Relaxed surfaces of La2Sb2Te3Pb (P4/nmm)

Miller indices refer to the conventional cell with roughly a = 4.4 Å, c = 25.7 Å. A slab's termination, or an adsorbate's site, needn't be the most stable one. Unless it was free, the lattice is the bulk crystal's, which may come from another functional.

A (001) slab (4 La, 2 Pb, 4 Sb and 6 Te atoms), relaxed in RPBE:
16
Lattice="4.5225 0 0 0 4.5225 0 0 0 38.6801" pbc="T T F"
Pb 1.131 1.131 7.926
Te 3.392 3.392 8.365
Te 1.131 1.131 10.986
La 3.392 3.392 11.761
Sb 3.392 1.131 14.485
Sb 1.131 3.392 14.485
La 1.131 1.131 17.202
Te 3.392 3.392 18.084
Te 1.131 1.131 20.596
La 3.392 3.392 21.478
Sb 3.392 1.131 24.195
Sb 1.131 3.392 24.195
La 1.131 1.131 26.919
Te 3.392 3.392 27.694
Te 1.131 1.131 30.315
Pb 3.392 3.392 30.754

A (001) slab with O added as an adsorbate (8 La, 1 O, 4 Pb, 8 Sb and 12 Te atoms), relaxed in RPBE with the first 16 atoms held:
33
Lattice="4.5225 4.5225 0 -4.5225 4.5225 0 0 0 38.6801" pbc="T T F"
Pb 1.131 1.131 6.676
Pb 1.131 5.653 6.676
Te -1.131 3.392 7.115
Te 3.392 3.392 7.115
Te 1.131 1.131 9.736
Te 1.131 5.653 9.736
La -1.131 3.392 10.511
La 3.392 3.392 10.511
Sb -1.131 1.131 13.235
Sb -3.392 3.392 13.235
Sb 1.131 3.392 13.235
Sb -1.131 5.653 13.235
La 1.131 1.131 15.952
La 1.131 5.653 15.952
Te -1.131 3.392 16.834
Te 3.392 3.392 16.834
Te 1.128 1.134 19.36
Te 1.134 5.657 19.36
La -1.131 3.421 20.212
La 3.392 3.395 20.224
Sb -1.131 1.267 22.849
Sb 1.168 3.189 23.023
Sb -1.131 5.731 22.953
Sb 1.094 7.712 23.023
La -3.609 5.425 25.743
La 1.348 5.425 25.743
O 3.392 4.528 26.208
Te -1.131 3.41 26.528
Te -1.131 7.2 27.136
Te -3.451 5.426 29.276
Te 1.19 5.426 29.276
Pb -1.131 3.244 29.584
Pb -1.131 7.898 30.121

A (001) slab (8 La, 4 Pb, 8 Sb and 12 Te atoms), relaxed in RPBE with the first 16 atoms held:
32
Lattice="4.5225 4.5225 0 -4.5225 4.5225 0 0 0 38.6801" pbc="T T F"
Pb 1.131 1.131 6.676
Pb 1.131 5.653 6.676
Te -1.131 3.392 7.115
Te 3.392 3.392 7.115
Te 1.131 1.131 9.736
Te 1.131 5.653 9.736
La -1.131 3.392 10.511
La 3.392 3.392 10.511
Sb -1.131 1.131 13.235
Sb -3.392 3.392 13.235
Sb 1.131 3.392 13.235
Sb -1.131 5.653 13.235
La 1.131 1.131 15.952
La 1.131 5.653 15.952
Te -1.131 3.392 16.834
Te 3.392 3.392 16.834
Te -3.393 5.65 19.355
Te 1.132 5.65 19.355
La -1.131 3.401 20.225
La 3.392 3.401 20.227
Sb -1.131 1.183 22.937
Sb -1.131 5.71 22.933
Sb 1.131 3.274 22.957
Sb 1.13 7.796 22.957
La -3.392 5.584 25.676
La 1.13 5.584 25.676
Te -1.131 3.331 26.457
Te -1.131 7.855 26.457
Te -3.389 5.624 29.064
Te 1.128 5.624 29.064
Pb -1.131 3.414 29.517
Pb 3.392 3.419 29.521
